Relaxed surfaces of STe2Zn3 (P21)

Miller indices refer to the conventional cell with roughly a = 11.0 Å, b = 6.8 Å, c = 8.3 Å, beta = 100.9°. A slab's termination, or an adsorbate's site, needn't be the most stable one. Unless it was free, the lattice is the bulk crystal's, which may come from another functional.

A (20-1) slab (12 S, 24 Te and 36 Zn atoms), relaxed in r2SCAN with the first 27 atoms held:
72
Lattice="6.8091 0 0 0 18.0604 0 0 0 28.4677" pbc="T T F"
Zn 2.648 13.378 11.467
Te 6.798 13.541 11.46
Te 3.418 8.856 12.066
Te 0.006 6.432 12.268
Zn 6.048 8.946 12.256
Zn 2.624 6.356 12.496
Te 3.418 1.648 12.769
Zn 6.041 1.488 12.873
S 0.001 17.335 13.042
Zn 2.346 17.35 13.132
Zn 5.778 12.422 13.644
S 3.395 12.501 13.555
Zn 2.374 10.384 13.931
S 6.799 10.305 14.02
Zn 5.75 5.456 14.443
S 3.406 5.472 14.533
Zn 2.637 3.258 14.702
Te 0.014 3.097 14.806
Zn 6.029 16.45 15.079
Zn 2.644 13.86 15.319
Te 3.411 16.374 15.307
Te 0.013 13.95 15.509
Te 3.393 9.265 16.115
Zn 6.053 9.428 16.108
Zn 2.648 6.72 16.402
Te 6.798 6.884 16.396
Te 3.418 2.199 17.001
Te 3.349 15.548 6.927
Te 6.769 13.039 7.134
Te 3.373 8.491 7.568
Zn 5.754 15.303 7.789
Zn 2.355 13.432 7.995
S 6.797 5.978 8.146
Zn 5.72 7.938 8.439
S 3.376 1.058 8.649
Zn 2.142 6.485 8.596
Zn 2.458 17.008 8.924
S 6.804 16.884 9.12
Zn 5.506 0.729 9.221
Zn 5.768 12.206 9.397
S 3.401 12.134 9.604
Zn 2.668 9.863 9.694
Te 0.006 9.825 9.868
Zn 6.024 5.066 10.116
Te 3.391 4.976 10.313
Zn 2.649 2.404 10.352
Te 0.01 2.541 10.517
Te 3.384 15.905 11.188
Zn 6.041 16.046 11.235
Zn 6.055 2.232 17.143
Te 6.793 17.767 17.27
Zn 2.615 17.782 17.37
Te 3.413 13.04 17.739
Zn 6.082 12.98 17.896
S 0.003 10.686 17.97
Zn 2.376 10.627 18.174
S 3.397 5.857 18.475
Zn 5.813 5.84 18.656
Zn 2.407 3.721 18.938
S 6.804 3.662 18.852
Zn 2.277 14.89 19.191
S 3.411 16.894 19.425
Zn 5.839 16.733 19.547
Zn 5.787 9.365 19.573
Zn 2.39 7.468 19.791
Te 6.758 14.318 20.037
Te 3.386 9.75 20.424
Zn 5.773 2.358 20.455
Zn 2.348 0.497 20.659
Te 6.783 7.238 20.65
Te 3.354 2.809 21.209
Te 6.748 0.222 21.487

A (100) slab (4 S, 8 Te and 12 Zn atoms), relaxed in r2SCAN:
24
Lattice="6.8091 0 0 0 8.2873 0 0 0 22.622" pbc="T T F"
Te 3.371 3.133 6.935
Te 3.339 7.242 6.911
Zn 5.698 7.437 7.763
Zn 5.708 2.933 7.869
Zn 2.487 1.045 8.211
Te 0.102 5.21 8.383
S 0.053 1.013 8.464
Zn 2.817 5.188 8.47
Zn 6.137 0.89 10.749
Te 3.464 1.016 10.685
S 3.478 5.223 10.764
Zn 5.869 5.329 10.831
Zn 2.464 7.113 11.791
Te 0.059 3.139 11.937
Zn 2.732 3.265 11.873
S 0.073 7.219 11.858
S 3.458 3.141 14.157
Te 3.507 7.232 14.239
Zn 6.221 7.254 14.152
Zn 5.891 3.11 14.411
Zn 2.303 1.222 14.753
Zn 2.293 5.005 14.859
Te 6.776 1.022 15.687
Te 6.744 5.2 15.711

A (20-1) slab (12 S, 24 Te and 36 Zn atoms), relaxed in r2SCAN with the first 32 atoms held:
72
Lattice="6.8091 0 0 0 18.0604 0 0 0 28.7936" pbc="T T F"
Te 3.418 15.513 11.362
Te 0.006 13.089 11.565
Zn 6.048 15.604 11.553
Zn 2.624 13.014 11.793
Te 3.418 8.306 12.066
Zn 6.041 8.145 12.17
S 0.001 5.932 12.338
Zn 2.346 5.947 12.429
Zn 5.778 1.019 12.941
S 3.395 1.098 12.852
Zn 2.374 17.042 13.228
S 6.799 16.962 13.316
Zn 5.75 12.113 13.739
S 3.406 12.129 13.83
Zn 2.637 9.915 13.998
Te 0.014 9.755 14.103
Zn 6.029 5.047 14.376
Zn 2.644 2.457 14.615
Te 3.411 4.971 14.603
Te 0.013 2.547 14.806
Te 3.393 15.922 15.411
Zn 6.053 16.086 15.405
Zn 2.648 13.378 15.699
Te 6.798 13.541 15.692
Te 3.418 8.856 16.298
Te 0.006 6.432 16.5
Zn 6.048 8.946 16.488
Zn 2.624 6.356 16.728
Te 3.418 1.648 17.001
Zn 6.041 1.488 17.105
S 0.001 17.335 17.274
Zn 2.346 17.35 17.365
Te 3.339 15.145 6.855
S 6.779 12.614 7.429
Zn 5.669 14.554 7.709
Zn 2.118 13.141 7.877
S 3.361 7.699 7.986
S 6.764 5.476 8.429
Zn 5.51 7.345 8.566
Zn 2.13 5.974 8.775
S 3.316 0.725 8.851
Zn 2.723 16.563 8.994
Te 0.032 16.428 9.11
Zn 5.47 0.522 9.294
Zn 6.022 11.732 9.416
Te 3.387 11.654 9.602
Zn 2.633 9.114 9.66
Te 6.8 9.225 9.822
Te 3.377 4.441 10.478
Zn 6.032 4.681 10.476
Zn 2.647 1.864 10.729
Te 6.803 2.145 10.759
S 3.389 12.52 17.773
Zn 5.808 12.526 17.947
S 0.004 10.346 18.177
Zn 2.418 10.372 18.23
S 3.413 5.506 18.752
Zn 5.786 5.548 18.775
Te 0.014 3.117 19.016
Zn 2.673 3.245 19.033
Zn 2.285 14.031 19.109
Zn 6.15 16.344 19.359
Te 3.454 16.316 19.547
Zn 5.785 9.057 19.789
Zn 2.38 7.178 19.984
Te 6.726 13.842 19.986
Te 3.362 9.502 20.524
Te 6.768 6.911 20.798
Zn 5.714 1.691 20.861
Zn 2.289 0.105 20.981
Te 3.335 2.398 21.437
Te 6.725 17.568 21.656

A (201) slab (12 S, 24 Te and 36 Zn atoms), relaxed in r2SCAN:
72
Lattice="6.8091 0 0 0 21.5215 0 0 0 24.9303" pbc="T T F"
Te 0.013 14.698 6.984
Te 3.405 3.327 7.123
Te 3.399 10.139 7.063
S 0.026 0.726 7.229
Te 6.804 7.66 7.211
S 3.439 17.304 7.236
Zn 2.182 1.157 7.71
Zn 2.361 15.391 7.745
Zn 5.588 16.824 7.73
Zn 5.782 2.642 7.766
Zn 5.806 9.908 7.92
Zn 2.429 7.942 7.989
Zn 2.69 18.42 9.113
Zn 6.098 21.084 9.076
Zn 2.405 11.257 9.206
Te 0.049 18.548 9.224
Te 3.459 20.986 9.206
Zn 6.113 13.561 9.254
S 0.044 11.297 9.421
Te 3.457 13.669 9.365
Te 0.056 4.276 9.473
Zn 2.743 4.298 9.485
Zn 5.846 6.734 9.47
S 3.445 6.589 9.557
S 0.042 7.833 11.344
Te 0.061 0.563 11.414
Zn 2.69 0.814 11.389
S 3.46 3.053 11.406
Zn 2.424 7.72 11.386
Zn 6.117 10.096 11.351
Te 3.447 10.158 11.395
Te 0.064 14.93 11.427
Te 3.466 17.314 11.399
Zn 5.809 2.965 11.505
Zn 6.098 17.473 11.541
Zn 2.697 14.782 11.641
Zn 6.101 6.752 13.29
Zn 2.693 4.062 13.389
Zn 2.404 18.569 13.425
Te 0.062 4.22 13.531
Te 3.468 6.605 13.503
Te 0.043 11.377 13.535
Zn 5.828 13.815 13.545
S 0.056 18.482 13.524
Zn 6.095 20.72 13.542
Te 3.465 20.971 13.516
Zn 2.712 11.439 13.58
S 3.447 13.701 13.587
S 0.04 14.945 15.374
Zn 6.148 17.236 15.445
S 3.449 10.237 15.509
Zn 2.441 14.801 15.46
Te 3.46 17.258 15.458
Te 0.053 7.866 15.565
Te 0.054 0.548 15.724
Te 3.453 2.987 15.706
Zn 2.709 7.973 15.676
Zn 5.81 10.277 15.724
Zn 6.095 3.114 15.817
Zn 2.694 0.45 15.854
Zn 5.834 13.592 16.941
Zn 2.401 11.626 17.011
Zn 2.183 4.71 17.2
Zn 5.765 6.143 17.186
Zn 2.377 18.893 17.164
Zn 5.586 20.377 17.22
S 0.034 4.231 17.694
Te 3.399 13.875 17.719
S 3.431 20.808 17.702
Te 0 18.207 17.808
Te 3.418 6.836 17.946
Te 6.803 11.396 17.867

A (101) slab (8 S, 16 Te and 24 Zn atoms), relaxed in r2SCAN:
48
Lattice="6.8091 0 0 0 14.9294 0 0 0 25.7238" pbc="T T F"
Te 6.791 12.85 6.981
Te 3.397 0.342 7.523
Zn 2.404 12.914 7.814
Te 6.788 8.913 7.898
Zn 5.808 14.816 8.278
Te 6.803 4.796 8.677
Zn 2.344 9.115 8.807
S 3.449 11.16 8.914
Zn 5.935 11.202 8.852
Zn 2.317 5.286 9.584
Zn 5.898 7.103 9.566
S 3.466 7.285 9.73
Zn 2.401 0.904 9.869
S 0.042 0.837 10.092
Zn 6.12 3.08 10.527
Te 3.459 3.203 10.673
Zn 2.434 11.812 10.994
S 0.051 11.869 10.971
Zn 6.128 14.051 11.589
Te 3.456 14.147 11.658
Te 0.065 7.799 11.948
Zn 2.712 7.726 11.952
Zn 6.117 10.277 12.527
Te 3.479 10.13 12.709
Te 0.074 3.677 13.015
Zn 2.712 3.53 13.197
Te 3.469 6.008 13.776
Zn 6.116 6.081 13.772
Te 0.051 14.589 14.066
Zn 2.724 14.686 14.135
Zn 5.838 1.995 14.73
S 3.456 1.938 14.752
Te 0.054 10.604 15.05
Zn 2.715 10.727 15.197
S 3.447 12.97 15.632
Zn 5.805 12.903 15.855
S 0.061 6.522 15.994
Zn 5.721 8.522 16.14
Zn 2.493 6.704 16.157
S 0.045 2.647 16.81
Zn 2.531 2.605 16.871
Zn 5.749 4.692 16.917
Te 3.399 9.011 17.047
Zn 2.404 13.921 17.446
Te 3.383 4.894 17.826
Zn 5.808 0.893 17.909
Te 6.802 13.465 18.2
Te 3.387 0.957 18.743

A (20-1) slab (24 S, 48 Te and 72 Zn atoms), relaxed in r2SCAN:
144
Lattice="6.8091 0 0 0 36.1209 0 0 0 29.3605" pbc="T T F"
Te 3.386 29.224 6.973
Te 6.797 26.636 7.247
Te 3.394 4.118 7.848
Te 3.411 22.258 7.796
Zn 5.791 28.945 7.816
Te 0.011 19.753 8.025
Zn 2.404 27.095 8.012
Te 0.008 1.618 8.061
Te 3.414 15.16 8.42
Te 3.39 33.183 8.405
Zn 5.793 3.875 8.729
Zn 5.821 22.026 8.675
Zn 2.403 2.006 8.929
Zn 2.407 20.143 8.885
Zn 2.473 30.769 8.912
S 0.03 12.641 9.024
S 0.048 30.601 9.059
Zn 5.76 14.603 9.288
Zn 5.711 32.598 9.257
Zn 2.187 13.151 9.451
Zn 5.841 25.723 9.512
S 3.421 7.666 9.588
S 3.435 25.803 9.624
Zn 2.429 23.636 9.796
Zn 2.5 5.555 9.858
S 0.023 23.607 10.019
S 0.04 5.433 10.082
Zn 5.554 7.337 10.144
Zn 5.796 0.739 10.296
Zn 5.807 18.9 10.277
S 3.434 0.695 10.535
Zn 2.709 16.562 10.528
S 3.441 18.834 10.493
Zn 2.711 34.532 10.535
Te 0.048 16.508 10.694
Te 0.045 34.456 10.691
Zn 6.077 11.736 11.004
Te 3.439 11.616 11.15
Zn 6.081 29.734 11.141
Te 3.441 29.742 11.186
Zn 2.695 9.041 11.268
Te 0.056 9.194 11.38
Te 0.054 27.233 11.446
Zn 2.697 27.216 11.355
Te 3.431 22.59 12.048
Te 3.433 4.449 12.119
Zn 6.093 22.755 12.122
Zn 6.1 4.579 12.207
Zn 2.702 1.915 12.445
Te 0.03 2.045 12.387
Zn 2.693 20.054 12.397
Te 0.026 20.214 12.352
Te 3.45 15.53 12.886
Te 3.449 33.591 12.919
Zn 6.088 15.628 13.07
Zn 6.08 33.683 13.103
Te 0.047 13.1 13.152
Te 0.058 31.167 13.198
Zn 2.68 13.001 13.306
Zn 2.688 31.085 13.342
Zn 6.095 8.148 13.72
Te 3.463 8.318 13.695
Zn 6.088 26.197 13.744
Te 3.468 26.374 13.7
S 0.047 5.926 13.992
Zn 2.399 5.937 14.027
S 0.045 23.994 13.974
Zn 2.387 24.006 13.999
S 3.438 1.074 14.525
Zn 5.819 19.103 14.531
S 3.436 19.18 14.464
Zn 5.82 1.003 14.594
S 0.034 16.987 14.835
Zn 2.416 17.057 14.766
Zn 2.414 35.078 14.829
S 0.031 35.002 14.896
Zn 5.803 12.124 15.333
S 3.452 12.135 15.368
S 3.45 30.187 15.387
Zn 5.791 30.175 15.362
Zn 2.69 9.913 15.641
Zn 2.684 27.985 15.617
Te 0.058 9.742 15.665
Te 0.064 27.808 15.661
Zn 6.092 23.097 16.019
Zn 6.085 5.06 16.055
Te 3.452 4.96 16.209
Te 3.462 23.014 16.162
Zn 2.684 2.433 16.29
Zn 2.675 20.498 16.257
Te 0.044 20.591 16.442
Te 0.046 2.531 16.475
Zn 6.107 16.146 16.916
Te 3.434 16.015 16.974
Te 3.43 33.968 17.008
Zn 6.097 34.127 16.964
Zn 2.696 13.481 17.153
Te 0.029 13.611 17.242
Zn 2.688 31.427 17.238
Te 0.026 31.592 17.312
Te 3.459 26.948 17.915
Te 3.461 8.866 17.981
Zn 6.102 26.965 18.005
Zn 6.1 9.02 18.092
Te 0.035 6.444 18.211
Te 0.037 24.439 18.174
Zn 2.677 24.448 18.219
Zn 2.672 6.324 18.356
Te 3.453 1.553 18.666
Te 3.45 19.726 18.67
Zn 6.113 1.498 18.832
S 0.029 17.365 18.826
Zn 6.116 19.649 18.826
S 0.036 35.347 18.867
Zn 2.392 17.321 19.064
Zn 2.403 35.282 19.083
Zn 2.15 10.723 19.217
S 3.445 12.628 19.279
S 3.427 30.575 19.341
Zn 5.904 12.506 19.503
Zn 5.834 30.545 19.564
S 0.03 28.379 19.736
S 0.017 10.394 19.772
Zn 2.436 28.458 19.849
Zn 5.592 4.91 19.909
Zn 2.356 3.457 20.073
Zn 2.307 21.584 20.104
S 3.434 5.42 20.336
S 3.452 23.58 20.302
Zn 5.808 16.055 20.431
Zn 5.877 23.412 20.449
Zn 5.812 34.038 20.476
Zn 2.388 14.186 20.632
Zn 2.417 32.155 20.686
Te 0.009 2.9 20.94
Te 6.794 20.998 20.955
Te 3.412 16.442 21.299
Zn 5.808 27.087 21.348
Te 3.416 34.429 21.336
Te 6.799 13.943 21.512
Zn 2.386 25.236 21.545
Te 0.006 31.923 21.564
Te 3.393 27.545 22.113
Te 6.791 24.958 22.388
